Relaxed structures from a DFT study of Si in place of Al at the 180° domain wall on (21-30) in wurtzite AlN

They can include metastable forms and reference structures, such as a clean host or a free molecule. Learned potentials proposed many of the starting structures, and made any amorphous part.

The defect with the wall at one place (Al107N108Si, charge +1), relaxed in r2SCAN+rVV10:
216
Lattice="9.8285 0 0 0 8.3758 0 -0.0001 2.9919 28.0527" pbc="T T T"
N 2.592 0.243 0.378
N 7.507 0.243 0.378
Al 4.517 0.256 0.384
Al 9.431 0.256 0.384
N 0.135 2.027 0.727
Al 2.06 2.013 0.727
N 5.049 2.027 0.726
Al 6.974 2.013 0.727
N 2.589 5.634 1.421
Al 4.518 5.639 1.427
N 7.504 5.634 1.421
Al 9.433 5.638 1.428
N 0.148 7.425 1.75
Al 2.043 7.418 1.736
N 5.062 7.425 1.748
Al 6.957 7.418 1.736
N 2.603 2.64 2.44
Al 4.501 2.639 2.431
N 7.517 2.64 2.44
Al 9.415 2.639 2.432
N 0.146 4.43 2.79
Al 2.045 4.433 2.776
N 5.06 4.429 2.787
Al 6.96 4.433 2.776
N 2.6 8.023 3.474
Al 4.502 8.025 3.473
N 7.514 8.023 3.474
Al 9.416 8.025 3.474
N 0.143 1.444 3.825
Al 2.046 1.44 3.817
N 5.057 1.443 3.822
Al 6.96 1.44 3.817
N 2.599 5.028 4.516
Al 4.502 5.029 4.51
N 7.515 5.028 4.515
Al 9.417 5.029 4.513
Al 2.047 6.825 4.848
Al 6.961 6.824 4.848
N 0.143 6.825 4.86
N 5.057 6.825 4.857
Al 4.503 2.039 5.542
Al 9.417 2.039 5.545
N 2.599 2.039 5.553
N 7.514 2.039 5.552
N 0.142 3.834 5.908
Al 2.045 3.834 5.889
N 5.057 3.834 5.899
Al 6.96 3.833 5.888
N 2.599 7.423 6.587
Al 4.502 7.423 6.577
N 7.514 7.422 6.586
Al 9.416 7.424 6.579
N 0.142 0.843 6.94
Al 2.045 0.841 6.923
N 5.056 0.841 6.933
Al 6.958 0.84 6.922
N 2.596 4.431 7.631
Al 4.502 4.432 7.616
N 7.515 4.431 7.63
Al 9.417 4.433 7.627
N 0.142 6.231 7.977
Al 2.043 6.229 7.956
N 5.055 6.227 7.97
Al 6.957 6.227 7.955
Al 4.501 1.44 8.647
N 2.598 1.438 8.664
N 7.511 1.437 8.662
Al 9.412 1.441 8.654
N 0.14 3.23 9.037
Al 2.042 3.229 8.993
N 5.053 3.233 9.01
Al 6.954 3.229 8.99
N 2.6 6.83 9.698
Al 4.501 6.823 9.688
N 7.516 6.828 9.697
Al 9.412 6.831 9.693
Al 2.042 8.619 10.036
N 5.056 8.616 10.042
Al 6.954 8.617 10.034
N 0.143 8.632 10.061
N 2.594 3.83 10.741
Al 4.495 3.838 10.726
N 7.515 3.825 10.737
Al 9.4 3.853 10.742
Al 2.062 5.621 11.038
Al 6.969 5.615 11.036
N 0.13 5.62 11.057
N 5.043 5.619 11.057
Al 4.512 9.236 11.739
N 2.578 9.232 11.761
N 7.506 9.232 11.755
Al 9.421 9.231 11.762
Al 2.082 2.623 12.082
N 5.022 2.634 12.099
Al 6.949 2.619 12.078
N 0.122 2.667 12.209
Al 0.237 6.224 12.839
N 2.151 6.223 12.859
Al 5.15 6.23 12.853
N 7.083 6.213 12.856
Al 2.698 7.991 13.203
N 4.62 8.002 13.196
Al 7.594 7.989 13.2
N 9.523 7.984 13.204
Si 0.285 3.242 13.895
Al 5.153 3.243 13.898
N 7.059 3.237 13.878
N 2.072 3.254 13.923
N 9.549 4.907 14.19
N 4.591 5.019 14.214
Al 7.611 4.999 14.199
Al 2.71 5.05 14.223
Al 0.261 8.614 14.884
N 2.147 8.628 14.907
Al 5.168 8.622 14.902
N 7.073 8.635 14.905
N 4.594 2.04 15.243
Al 7.609 2.054 15.226
N 9.552 2.112 15.152
Al 2.71 2.028 15.276
N 2.149 5.633 15.94
Al 5.173 5.63 15.945
N 7.083 5.626 15.92
Al 0.258 5.625 15.961
Al 2.713 7.426 16.297
N 4.616 7.423 16.278
Al 7.619 7.425 16.287
N 9.525 7.428 16.26
N 2.15 2.64 16.975
Al 5.171 2.637 16.981
N 7.081 2.635 16.955
Al 0.259 2.659 16.988
Al 2.716 4.436 17.332
N 4.618 4.432 17.314
Al 7.619 4.434 17.324
N 9.524 4.437 17.315
Al 0.254 8.021 18.012
N 2.154 8.023 18.007
Al 5.168 8.021 18.018
N 7.071 8.019 18.003
N 4.614 9.818 18.348
N 9.525 9.819 18.325
Al 2.711 9.816 18.368
Al 7.62 9.815 18.356
N 2.155 5.031 19.043
N 7.069 5.03 19.039
Al 0.253 5.034 19.06
Al 5.167 5.031 19.057
Al 2.71 6.826 19.402
N 4.612 6.826 19.388
Al 7.622 6.825 19.399
N 9.526 6.828 19.383
Al 0.25 10.415 20.085
N 2.152 10.414 20.078
Al 5.167 10.415 20.091
N 7.071 10.414 20.073
Al 2.708 3.833 20.437
N 4.611 3.833 20.424
Al 7.622 3.833 20.433
N 9.525 3.833 20.421
Al 0.25 7.424 21.126
N 2.153 7.423 21.117
Al 5.165 7.424 21.128
N 7.068 7.423 21.115
Al 2.707 9.218 21.473
N 4.611 9.219 21.462
Al 7.621 9.218 21.47
N 9.524 9.22 21.456
Al 0.25 4.431 22.162
N 2.152 4.431 22.153
Al 5.164 4.431 22.163
N 7.067 4.431 22.151
Al 2.707 6.226 22.508
N 4.61 6.226 22.499
Al 7.621 6.226 22.507
N 9.524 6.226 22.497
Al 0.248 9.817 23.198
N 2.152 9.816 23.191
Al 5.163 9.817 23.201
N 7.067 9.816 23.19
Al 2.707 3.235 23.541
N 4.609 3.236 23.537
Al 7.621 3.235 23.54
N 9.524 3.236 23.536
Al 0.249 6.825 24.233
N 2.152 6.822 24.228
Al 5.164 6.825 24.234
N 7.067 6.822 24.227
Al 2.707 8.616 24.576
N 4.61 8.619 24.576
Al 7.622 8.616 24.576
N 9.524 8.619 24.574
Al 0.25 3.832 25.274
N 2.149 3.836 25.264
Al 5.164 3.832 25.275
N 7.063 3.835 25.263
Al 2.709 5.626 25.619
N 4.606 5.626 25.611
Al 7.623 5.626 25.619
N 9.521 5.626 25.61
Al 0.252 9.223 26.313
N 2.147 9.216 26.302
Al 5.166 9.223 26.313
N 7.062 9.216 26.301
Al 2.691 11.002 26.623
N 4.62 11.006 26.63
Al 7.606 11.002 26.623
N 9.534 11.006 26.63
N 2.16 6.238 27.325
N 7.075 6.238 27.324
Al 0.235 6.252 27.323
Al 5.149 6.253 27.323
Al 2.692 8.009 27.666
N 4.617 8.022 27.673
Al 7.607 8.009 27.666
N 9.531 8.022 27.673

The defect with the wall at one place (Al107N108Si, charge +1), relaxed in r2SCAN+rVV10:
216
Lattice="9.8285 0 0 0 8.3758 0 -0.0001 2.9919 28.0527" pbc="T T T"
N 2.592 0.243 0.378
N 7.507 0.243 0.378
Al 4.517 0.256 0.384
Al 9.431 0.256 0.384
N 0.135 2.027 0.727
Al 2.06 2.013 0.727
N 5.049 2.027 0.726
Al 6.974 2.013 0.727
N 2.589 5.634 1.421
Al 4.518 5.638 1.427
N 7.504 5.634 1.421
Al 9.433 5.638 1.427
N 0.148 7.425 1.75
Al 2.043 7.418 1.737
N 5.062 7.425 1.749
Al 6.957 7.418 1.737
N 2.603 2.639 2.44
Al 4.501 2.639 2.431
N 7.517 2.639 2.44
Al 9.415 2.639 2.433
N 0.146 4.429 2.79
Al 2.045 4.433 2.776
N 5.061 4.429 2.787
Al 6.96 4.433 2.776
N 2.6 8.022 3.475
Al 4.502 8.025 3.473
N 7.514 8.022 3.475
Al 9.416 8.025 3.474
N 0.143 1.443 3.825
Al 2.046 1.44 3.817
N 5.058 1.443 3.823
Al 6.961 1.44 3.817
N 2.6 5.028 4.515
Al 4.503 5.029 4.509
N 7.515 5.028 4.515
Al 9.417 5.029 4.513
Al 2.047 6.825 4.849
Al 6.962 6.824 4.849
N 0.143 6.825 4.861
N 5.058 6.825 4.858
Al 4.503 2.039 5.543
Al 9.418 2.039 5.546
N 2.6 2.039 5.553
N 7.515 2.038 5.552
N 0.143 3.834 5.907
Al 2.046 3.833 5.888
N 5.058 3.834 5.898
Al 6.961 3.833 5.888
N 2.6 7.423 6.588
Al 4.503 7.423 6.577
N 7.514 7.422 6.589
Al 9.417 7.424 6.579
N 0.143 0.843 6.941
Al 2.046 0.841 6.923
N 5.056 0.842 6.934
Al 6.959 0.841 6.923
N 2.597 4.431 7.629
Al 4.502 4.431 7.614
N 7.516 4.43 7.629
Al 9.418 4.432 7.625
N 0.143 6.23 7.976
Al 2.046 6.227 7.959
N 5.057 6.225 7.97
Al 6.96 6.225 7.96
N 2.599 1.44 8.665
Al 4.503 1.439 8.652
N 7.512 1.439 8.664
Al 9.414 1.44 8.657
N 0.142 3.232 9.034
Al 2.044 3.233 8.993
N 5.055 3.236 9.008
Al 6.956 3.233 8.992
N 2.599 6.825 9.7
Al 4.504 6.825 9.684
N 7.515 6.822 9.703
Al 9.415 6.832 9.687
Al 2.044 8.617 10.028
N 5.054 8.617 10.046
Al 6.955 8.615 10.028
N 0.141 8.634 10.066
N 2.594 3.834 10.74
Al 4.499 3.832 10.724
N 7.516 3.829 10.738
Al 9.406 3.844 10.739
N 0.148 5.622 11.073
Al 2.045 5.629 11.068
N 5.059 5.621 11.078
Al 6.956 5.623 11.074
N 2.596 9.22 11.774
Al 4.498 9.213 11.766
N 7.519 9.218 11.77
Al 9.404 9.209 11.789
Al 2.086 2.624 12.076
N 5.02 2.626 12.094
Al 6.951 2.62 12.071
N 0.121 2.661 12.206
N 2.583 6.234 12.787
Al 4.511 6.246 12.775
N 7.526 6.228 12.797
Al 9.437 6.235 12.761
N 0.135 8 13.134
Al 2.064 8.004 13.124
N 5.052 8.012 13.13
Al 6.976 8.003 13.123
Si 0.285 3.245 13.89
N 2.071 3.247 13.918
Al 5.153 3.244 13.891
N 7.056 3.232 13.873
N 9.559 4.896 14.203
Al 2.695 5.027 14.249
N 4.602 5.005 14.231
Al 7.59 4.982 14.224
Al 0.238 8.627 14.918
N 2.156 8.633 14.926
Al 5.153 8.63 14.933
N 7.091 8.639 14.919
N 4.593 2.043 15.242
Al 7.611 2.049 15.223
N 9.549 2.115 15.152
Al 2.712 2.022 15.273
N 2.142 5.636 15.941
Al 5.171 5.628 15.939
N 7.077 5.628 15.923
Al 0.255 5.623 15.951
Al 2.712 7.429 16.29
N 4.611 7.419 16.279
Al 7.618 7.427 16.28
N 9.519 7.421 16.261
N 2.15 2.643 16.973
Al 5.17 2.642 16.982
N 7.08 2.638 16.953
Al 0.259 2.663 16.988
Al 2.715 4.436 17.334
N 4.616 4.435 17.315
Al 7.618 4.434 17.327
N 9.522 4.44 17.315
Al 0.253 8.019 18.014
N 2.153 8.022 18.006
Al 5.167 8.02 18.02
N 7.069 8.019 18.002
N 4.613 9.818 18.346
N 9.524 9.819 18.323
Al 2.709 9.816 18.366
Al 7.618 9.814 18.353
N 2.153 5.032 19.044
N 7.068 5.031 19.04
Al 0.251 5.035 19.059
Al 5.165 5.032 19.057
Al 2.708 6.827 19.402
N 4.61 6.826 19.389
Al 7.62 6.826 19.398
N 9.524 6.829 19.384
Al 0.248 10.415 20.083
N 2.15 10.414 20.077
Al 5.165 10.415 20.09
N 7.07 10.414 20.071
Al 2.707 3.833 20.436
N 4.61 3.833 20.424
Al 7.62 3.833 20.433
N 9.524 3.833 20.42
Al 0.249 7.425 21.126
N 2.152 7.424 21.117
Al 5.164 7.424 21.128
N 7.067 7.423 21.115
Al 2.706 9.218 21.472
N 4.609 9.22 21.461
Al 7.62 9.218 21.469
N 9.523 9.22 21.455
Al 0.248 4.431 22.162
N 2.151 4.431 22.152
Al 5.163 4.431 22.163
N 7.066 4.431 22.151
Al 2.706 6.226 22.508
N 4.609 6.226 22.499
Al 7.62 6.226 22.507
N 9.523 6.226 22.497
Al 0.247 9.817 23.198
N 2.151 9.816 23.191
Al 5.162 9.817 23.2
N 7.066 9.816 23.189
Al 2.707 3.236 23.541
N 4.609 3.237 23.537
Al 7.621 3.236 23.54
N 9.523 3.236 23.535
Al 0.248 6.825 24.233
N 2.151 6.822 24.228
Al 5.163 6.825 24.234
N 7.066 6.822 24.227
Al 2.707 8.616 24.576
N 4.609 8.619 24.575
Al 7.621 8.616 24.575
N 9.523 8.619 24.574
Al 0.249 3.832 25.274
N 2.148 3.836 25.264
Al 5.164 3.832 25.275
N 7.063 3.835 25.263
Al 2.708 5.626 25.619
N 4.606 5.626 25.611
Al 7.622 5.626 25.618
N 9.52 5.626 25.61
Al 0.252 9.223 26.312
N 2.147 9.216 26.301
Al 5.166 9.223 26.313
N 7.061 9.216 26.301
Al 2.691 11.002 26.623
N 4.619 11.006 26.63
Al 7.605 11.002 26.623
N 9.534 11.006 26.63
N 2.16 6.238 27.325
N 7.075 6.238 27.324
Al 0.235 6.252 27.323
Al 5.149 6.252 27.323
Al 2.692 8.009 27.666
N 4.617 8.022 27.672
Al 7.607 8.009 27.666
N 9.531 8.022 27.672

The defect with the wall at one place (Al107N108Si, charge +1), relaxed in r2SCAN+rVV10:
216
Lattice="9.8285 0 0 0 8.3758 0 -0.0001 2.9919 28.0527" pbc="T T T"
N 2.596 0.243 0.38
N 7.51 0.243 0.38
Al 4.521 0.256 0.385
Al 9.435 0.256 0.386
N 0.138 2.027 0.728
Al 2.063 2.013 0.728
N 5.052 2.027 0.727
Al 6.978 2.013 0.728
N 2.593 5.634 1.423
Al 4.522 5.638 1.428
N 7.508 5.634 1.422
Al 9.436 5.638 1.429
Al 2.047 7.418 1.738
Al 6.961 7.418 1.738
N 0.152 7.425 1.751
N 5.066 7.425 1.75
N 2.607 2.639 2.441
Al 4.504 2.639 2.433
N 7.521 2.639 2.441
Al 9.419 2.639 2.433
N 0.15 4.429 2.791
Al 2.049 4.432 2.778
N 5.064 4.429 2.789
Al 6.963 4.433 2.777
N 2.604 8.022 3.476
Al 4.506 8.025 3.475
N 7.518 8.022 3.476
Al 9.42 8.025 3.475
N 0.147 1.443 3.826
Al 2.05 1.44 3.818
N 5.061 1.443 3.824
Al 6.964 1.44 3.817
N 2.604 5.027 4.517
Al 4.506 5.029 4.511
N 7.519 5.028 4.516
Al 9.421 5.029 4.513
Al 6.965 6.824 4.85
N 0.147 6.825 4.862
Al 2.051 6.824 4.851
N 5.061 6.824 4.86
Al 4.507 2.039 5.543
Al 9.421 2.039 5.546
N 2.604 2.038 5.553
N 7.519 2.039 5.552
N 0.147 3.833 5.907
Al 2.05 3.833 5.891
N 5.061 3.833 5.901
Al 6.965 3.833 5.888
N 2.603 7.421 6.59
Al 4.507 7.422 6.579
N 7.518 7.422 6.588
Al 9.421 7.423 6.58
N 0.146 0.842 6.94
Al 2.05 0.84 6.924
N 5.061 0.841 6.935
Al 6.963 0.841 6.921
N 2.601 4.429 7.633
Al 4.505 4.432 7.617
N 7.52 4.431 7.628
Al 9.422 4.432 7.623
N 0.147 6.229 7.978
Al 2.05 6.226 7.961
N 5.06 6.226 7.973
Al 6.963 6.226 7.958
N 2.603 1.438 8.663
Al 4.506 1.438 8.65
N 7.517 1.44 8.662
Al 9.418 1.44 8.655
N 0.147 3.23 9.031
Al 2.051 3.229 9.001
N 5.058 3.233 9.012
Al 6.96 3.233 8.991
N 2.601 6.824 9.705
Al 4.505 6.824 9.689
N 7.519 6.826 9.701
Al 9.422 6.831 9.69
Al 2.051 8.622 10.033
N 5.058 8.62 10.047
Al 6.96 8.619 10.026
N 0.147 8.634 10.062
N 2.591 3.819 10.75
Al 4.502 3.829 10.726
N 7.522 3.832 10.732
Al 9.414 3.849 10.727
N 0.149 5.625 11.081
Al 2.051 5.621 11.067
N 5.054 5.622 11.08
Al 6.954 5.626 11.06
N 2.597 9.226 11.775
Al 4.503 9.213 11.768
N 7.527 9.223 11.769
Al 9.415 9.193 11.785
Al 2.06 2.635 12.139
N 5.077 2.631 12.121
Al 6.961 2.63 12.081
N 0.12 2.663 12.234
N 2.6 6.21 12.812
Al 4.502 6.222 12.805
N 7.529 6.225 12.796
Al 9.415 6.215 12.788
N 0.142 7.987 13.135
Al 2.076 8.003 13.121
N 5.047 8.006 13.127
Al 6.973 8.009 13.111
N 2.615 3.239 13.831
Al 4.519 3.257 13.817
N 7.599 3.269 13.795
Si 9.386 3.256 13.819
N 0.112 4.906 14.145
Al 2.08 4.992 14.163
N 5.071 5.017 14.162
Al 6.979 5.044 14.157
Al 0.249 8.636 14.913
N 2.163 8.629 14.923
Al 5.157 8.624 14.931
N 7.089 8.628 14.913
N 9.545 2.099 15.177
Al 2.722 2.009 15.281
N 4.649 2.026 15.266
Al 7.585 2.014 15.276
N 2.144 5.635 15.943
Al 0.229 5.633 15.982
Al 5.162 5.637 15.977
N 7.095 5.639 15.954
Al 2.712 7.418 16.283
N 4.609 7.418 16.282
Al 7.628 7.425 16.285
N 9.524 7.434 16.265
N 2.154 2.642 16.968
Al 5.173 2.641 16.985
N 7.076 2.647 16.967
Al 0.266 2.662 16.976
Al 2.712 4.437 17.322
N 4.61 4.431 17.319
Al 7.624 4.44 17.331
N 9.522 4.434 17.321
Al 0.259 8.025 18.018
N 2.158 8.022 18.004
Al 5.168 8.025 18.023
N 7.072 8.026 18.003
N 9.529 9.824 18.325
Al 2.712 9.816 18.366
N 4.615 9.82 18.353
Al 7.624 9.817 18.365
N 2.156 5.031 19.041
N 7.069 5.032 19.045
Al 0.256 5.035 19.064
Al 5.166 5.032 19.062
Al 2.71 6.827 19.4
N 4.613 6.827 19.39
Al 7.622 6.828 19.4
N 9.527 6.83 19.384
Al 0.252 10.418 20.085
N 2.154 10.415 20.078
Al 5.167 10.416 20.094
N 7.072 10.416 20.078
Al 2.709 3.834 20.436
N 4.612 3.834 20.428
Al 7.623 3.836 20.438
N 9.526 3.835 20.424
Al 0.252 7.426 21.127
N 2.155 7.424 21.117
Al 5.166 7.425 21.13
N 7.07 7.425 21.117
Al 2.709 9.219 21.473
N 4.612 9.22 21.464
Al 7.623 9.219 21.473
N 9.527 9.221 21.457
Al 0.252 4.432 22.165
N 2.155 4.432 22.153
Al 5.166 4.432 22.166
N 7.069 4.432 22.154
Al 2.709 6.227 22.509
N 4.612 6.227 22.501
Al 7.623 6.227 22.509
N 9.526 6.228 22.498
Al 0.251 9.818 23.2
N 2.154 9.817 23.192
Al 5.165 9.817 23.203
N 7.069 9.817 23.192
Al 2.71 3.236 23.542
N 4.612 3.237 23.539
Al 7.624 3.236 23.543
N 9.526 3.237 23.538
Al 0.252 6.826 24.234
N 2.155 6.822 24.229
Al 5.166 6.826 24.236
N 7.069 6.823 24.229
Al 2.71 8.616 24.578
N 4.612 8.619 24.578
Al 7.625 8.616 24.578
N 9.527 8.62 24.575
Al 0.253 3.833 25.276
N 2.152 3.836 25.265
Al 5.167 3.833 25.277
N 7.066 3.836 25.265
Al 2.711 5.626 25.62
N 4.609 5.626 25.613
Al 7.626 5.626 25.62
N 9.524 5.626 25.612
Al 0.255 9.223 26.314
N 2.15 9.216 26.303
Al 5.169 9.223 26.315
N 7.065 9.216 26.303
Al 2.694 11.002 26.625
N 4.623 11.006 26.632
Al 7.609 11.003 26.625
N 9.537 11.007 26.631
N 2.164 6.238 27.326
N 7.078 6.238 27.326
Al 0.238 6.252 27.325
Al 5.153 6.253 27.325
Al 2.695 8.009 27.668
N 4.62 8.022 27.674
Al 7.61 8.009 27.668
N 9.535 8.023 27.674

The defect with the wall at one place (Al107N108Si, charge +1), relaxed in r2SCAN+rVV10:
216
Lattice="9.8285 0 0 0 8.3758 0 -0.0001 2.9919 28.0527" pbc="T T T"
N 2.595 0.243 0.38
N 7.51 0.243 0.38
Al 4.52 0.256 0.385
Al 9.434 0.256 0.386
N 0.138 2.027 0.728
Al 2.063 2.013 0.728
N 5.052 2.027 0.728
Al 6.977 2.013 0.729
N 2.593 5.635 1.423
Al 4.521 5.639 1.428
N 7.507 5.635 1.423
Al 9.436 5.639 1.429
Al 2.046 7.418 1.738
Al 6.961 7.418 1.738
N 0.151 7.425 1.751
N 5.066 7.425 1.75
N 2.607 2.64 2.441
Al 4.505 2.639 2.433
N 7.521 2.64 2.441
Al 9.419 2.639 2.434
N 0.15 4.43 2.791
Al 2.049 4.433 2.778
N 5.064 4.43 2.789
Al 6.963 4.433 2.777
N 2.604 8.023 3.476
Al 4.506 8.025 3.474
N 7.519 8.023 3.476
Al 9.42 8.025 3.475
N 0.147 1.443 3.826
Al 2.05 1.44 3.818
N 5.062 1.443 3.824
Al 6.965 1.44 3.818
N 2.605 5.028 4.516
Al 4.507 5.03 4.511
N 7.52 5.029 4.516
Al 9.422 5.029 4.513
Al 2.052 6.825 4.85
Al 6.966 6.825 4.85
N 0.148 6.825 4.861
N 5.062 6.825 4.859
Al 4.508 2.039 5.543
Al 9.423 2.04 5.546
N 2.605 2.039 5.553
N 7.52 2.039 5.553
N 0.148 3.834 5.906
Al 2.052 3.833 5.89
N 5.062 3.834 5.901
Al 6.966 3.834 5.889
N 2.605 7.423 6.589
Al 4.508 7.423 6.578
N 7.52 7.423 6.588
Al 9.423 7.424 6.579
N 0.148 0.843 6.94
Al 2.052 0.842 6.924
N 5.063 0.842 6.935
Al 6.965 0.842 6.923
N 2.603 4.431 7.632
Al 4.507 4.433 7.617
N 7.522 4.431 7.63
Al 9.424 4.433 7.623
N 0.149 6.23 7.976
Al 2.052 6.228 7.96
N 5.062 6.227 7.971
Al 6.965 6.227 7.958
N 2.605 1.44 8.663
Al 4.508 1.44 8.65
N 7.519 1.44 8.664
Al 9.42 1.442 8.654
N 0.149 3.232 9.031
Al 2.054 3.232 8.999
N 5.061 3.235 9.012
Al 6.963 3.234 8.994
N 2.604 6.827 9.701
Al 4.507 6.826 9.686
N 7.521 6.826 9.7
Al 9.424 6.831 9.687
Al 2.054 8.622 10.034
N 5.061 8.62 10.046
Al 6.963 8.618 10.03
N 0.149 8.633 10.06
N 2.598 3.825 10.747
Al 4.51 3.831 10.728
N 7.524 3.834 10.739
Al 9.418 3.85 10.729
N 0.153 5.628 11.078
Al 2.056 5.628 11.066
N 5.059 5.627 11.078
Al 6.958 5.631 11.063
N 2.596 9.224 11.775
Al 4.508 9.216 11.762
N 7.526 9.215 11.773
Al 9.418 9.196 11.777
Al 2.067 2.637 12.123
N 5.079 2.635 12.122
Al 6.97 2.625 12.085
N 0.122 2.667 12.226
N 2.603 6.22 12.81
Al 4.509 6.218 12.802
N 7.53 6.227 12.801
Al 9.418 6.21 12.784
N 5.06 8.013 13.147
Al 6.956 8.018 13.148
N 0.157 7.993 13.151
Al 2.057 8.014 13.151
N 2.631 3.234 13.836
Al 4.514 3.237 13.841
N 7.627 3.236 13.836
Si 9.404 3.236 13.839
N 0.115 4.905 14.138
Al 2.088 5.003 14.153
N 5.074 5.01 14.156
Al 6.988 5.037 14.158
N 7.522 8.638 14.848
Al 9.434 8.64 14.835
N 2.583 8.643 14.858
Al 4.519 8.645 14.854
N 0.116 2.114 15.108
Al 2.083 2.04 15.188
N 5.075 2.04 15.19
Al 6.986 2.017 15.211
N 2.143 5.626 15.938
Al 0.232 5.63 15.977
Al 5.162 5.639 15.968
N 7.091 5.632 15.954
Al 2.691 7.397 16.31
N 4.616 7.406 16.295
Al 7.614 7.404 16.313
N 9.545 7.416 16.282
N 2.144 2.64 16.978
N 7.09 2.649 16.993
Al 0.228 2.667 17.012
Al 5.159 2.65 17.011
Al 2.707 4.427 17.317
N 4.602 4.433 17.315
Al 7.622 4.433 17.331
N 9.516 4.439 17.323
Al 0.256 8.021 18.015
N 2.151 8.022 18.008
Al 5.165 8.023 18.015
N 7.065 8.027 18.007
N 4.605 9.817 18.349
N 9.522 9.815 18.336
Al 2.706 9.816 18.357
Al 7.622 9.817 18.363
N 2.153 5.03 19.038
N 7.064 5.034 19.045
Al 0.253 5.038 19.066
Al 5.162 5.035 19.061
Al 2.708 6.825 19.404
N 4.61 6.829 19.39
Al 7.618 6.827 19.405
N 9.522 6.83 19.387
Al 0.25 10.415 20.091
N 2.151 10.413 20.075
Al 5.163 10.414 20.094
N 7.067 10.414 20.08
Al 2.705 3.833 20.434
N 4.608 3.833 20.425
Al 7.618 3.834 20.437
N 9.523 3.833 20.423
Al 0.249 7.425 21.129
N 2.151 7.423 21.118
Al 5.163 7.425 21.13
N 7.066 7.425 21.119
Al 2.705 9.218 21.472
N 4.608 9.219 21.464
Al 7.619 9.219 21.474
N 9.523 9.22 21.461
Al 0.249 4.431 22.165
N 2.151 4.431 22.152
Al 5.163 4.432 22.165
N 7.066 4.431 22.154
Al 2.706 6.226 22.509
N 4.609 6.226 22.501
Al 7.62 6.226 22.51
N 9.523 6.226 22.5
Al 0.248 9.817 23.202
N 2.152 9.816 23.192
Al 5.162 9.817 23.203
N 7.066 9.816 23.194
Al 2.707 3.236 23.542
N 4.609 3.237 23.539
Al 7.621 3.236 23.543
N 9.523 3.237 23.538
Al 0.25 6.825 24.235
N 2.152 6.822 24.23
Al 5.164 6.825 24.236
N 7.067 6.822 24.23
Al 2.708 8.616 24.578
N 4.61 8.619 24.578
Al 7.622 8.616 24.578
N 9.524 8.619 24.577
Al 0.251 3.832 25.276
N 2.15 3.836 25.265
Al 5.165 3.832 25.276
N 7.064 3.836 25.266
Al 2.71 5.626 25.62
N 4.607 5.626 25.613
Al 7.624 5.626 25.621
N 9.522 5.626 25.613
Al 0.254 9.223 26.315
N 2.149 9.216 26.303
Al 5.168 9.223 26.315
N 7.063 9.216 26.304
Al 2.693 11.002 26.625
N 4.621 11.006 26.631
Al 7.607 11.002 26.625
N 9.536 11.006 26.632
N 2.162 6.238 27.326
N 7.077 6.238 27.326
Al 0.237 6.252 27.325
Al 5.152 6.252 27.325
Al 2.694 8.009 27.668
N 4.619 8.022 27.674
Al 7.609 8.009 27.668
N 9.534 8.022 27.674
